Relaxed structures: Sc2NiIn2Sn4

Films of Sc2NiIn2Sn4 were cut with (100) or (110) faces. Each has the bulk's composition, and bare surfaces. Indices refer to the conventional cell of the ordered crystal (Cmmm). The in-plane lattice was held at the bulk's, and all atoms relaxed.

Sc2NiIn2Sn4 (Cmmm), relaxed in PBEsol:
{"group": "Cmmm", "cell": {"a": 4.227, "b": 21.659, "c": 4.243}, "sites": [["In", "4j", 0, 0.0735, 0.5], ["Ni", "2c", 0, 0.5, 0.5], ["Sc", "4i", 0, 0.1836, 0], ["Sn", "4i", 0, 0.4269, 0], ["Sn", "4j", 0, 0.2982, 0.5]]}

The (100) surface of Sc2NiIn2Sn4 (Cmmm), 8.5 Å film, relaxed in r2SCAN:
36
Lattice="21.9671 0 0 0 4.276 0 0 0 19.3418" pbc="T T F"
In 9.407 2.138 6.348
In 12.561 2.138 6.348
Sn 1.476 0 6.422
Sn 20.491 0 6.422
Sn 4.91 2.138 6.407
Sn 17.058 2.138 6.407
Sc 7.003 0 6.616
Sc 14.965 0 6.616
Ni 0 2.138 6.59
Sc 4.059 0 8.424
Sc 17.908 0 8.424
Sn 9.45 0 8.536
Sn 12.517 0 8.536
In 1.628 2.138 8.612
Ni 10.984 2.138 8.577
In 20.339 2.138 8.612
Sn 6.621 2.138 8.747
Sn 15.346 2.138 8.747
Sn 4.362 2.138 10.594
Sn 17.605 2.138 10.594
In 9.356 2.138 10.73
In 12.611 2.138 10.73
Sn 1.534 0 10.806
Sn 20.433 0 10.806
Ni 0 2.138 10.765
Sc 6.924 0 10.918
Sc 15.043 0 10.918
Sc 3.981 0 12.726
Sc 17.986 0 12.726
Ni 10.984 2.138 12.752
Sn 9.507 0 12.919
Sn 12.46 0 12.919
Sn 6.074 2.138 12.935
Sn 15.893 2.138 12.935
In 1.577 2.138 12.993
In 20.39 2.138 12.993

The (100) surface of Sc2NiIn2Sn4 (Cmmm), 8.5 Å film, relaxed in PBEsol:
36
Lattice="21.6588 0 0 0 4.243 0 0 0 19.3418" pbc="T T F"
Sn 1.509 0 6.404
Sn 20.15 0 6.404
Sn 4.68 2.122 6.432
In 9.211 2.122 6.394
In 12.448 2.122 6.394
Sn 16.979 2.122 6.432
Ni 0 2.122 6.55
Sc 6.832 0 6.645
Sc 14.827 0 6.645
Sc 4 0 8.513
Sc 17.659 0 8.513
Sn 9.289 0 8.578
Sn 12.37 0 8.578
In 1.629 2.122 8.574
Ni 10.829 2.122 8.599
In 20.03 2.122 8.574
Sn 6.51 2.122 8.696
Sn 15.149 2.122 8.696
Sn 4.32 2.122 10.645
Sn 17.339 2.122 10.645
Ni 0 2.122 10.743
Sn 1.541 0 10.764
Sc 6.829 0 10.829
Sc 14.83 0 10.829
Sn 20.118 0 10.764
In 9.201 2.122 10.768
In 12.458 2.122 10.768
Sc 3.998 0 12.697
Sc 17.661 0 12.697
Ni 10.829 2.122 12.792
Sn 9.32 0 12.937
Sn 12.338 0 12.937
In 1.618 2.122 12.948
Sn 6.149 2.122 12.909
Sn 15.509 2.122 12.909
In 20.041 2.122 12.948

The (110) surface of Sc2NiIn2Sn4 (Cmmm), 12.4 Å film, relaxed in r2SCAN:
27
Lattice="4.276 0 0 0 11.1873 0 0 0 24.8384" pbc="T T F"
In 2.138 2.045 6.585
Sc 0 4.334 7.214
Sn 2.138 6.48 7.499
Sn 0 9.754 7.529
Ni 2.138 11.031 8.178
Sn 0 1.361 8.608
Sn 2.138 4.124 9.21
Sc 0 6.463 9.748
In 2.138 8.865 9.677
In 2.138 0.736 10.676
Sc 0 3.178 11.116
Sn 2.138 5.663 11.696
Sn 0 8.509 11.959
Ni 2.138 9.956 12.419
Sn 0 0.215 12.879
Sn 2.138 3.061 13.143
Sc 0 5.546 13.722
In 2.138 7.988 14.162
Sc 0 2.261 15.09
In 2.138 11.046 15.162
Sn 2.138 4.599 15.629
Sn 0 7.363 16.23
Ni 2.138 8.88 16.661
Sn 2.138 2.243 17.339
Sn 0 10.157 17.31
Sc 0 4.39 17.625
In 2.138 6.679 18.254

The (110) surface of Sc2NiIn2Sn4 (Cmmm), 12.4 Å film, relaxed in PBEsol:
27
Lattice="4.243 0 0 0 11.0337 0 0 0 24.8384" pbc="T T F"
In 2.122 2.01 6.59
Sc 0 4.262 7.233
Sn 2.122 6.42 7.521
Sn 0 9.463 7.626
Ni 2.122 10.828 8.188
Sn 0 1.312 8.587
Sn 2.122 4.03 9.216
Sc 0 6.369 9.745
In 2.122 8.728 9.785
In 2.122 0.749 10.658
Sc 0 3.131 11.127
Sn 2.122 5.587 11.682
Sn 0 8.343 12.017
Ni 2.122 9.819 12.419
Sn 0 0.261 12.821
Sn 2.122 3.017 13.156
Sc 0 5.473 13.711
In 2.122 7.855 14.181
Sc 0 2.235 15.094
In 2.122 10.91 15.054
Sn 2.122 4.574 15.623
Sn 0 7.292 16.252
Ni 2.122 8.809 16.65
Sn 0 10.175 17.213
Sn 2.122 2.185 17.317
Sc 0 4.342 17.606
In 2.122 6.594 18.248
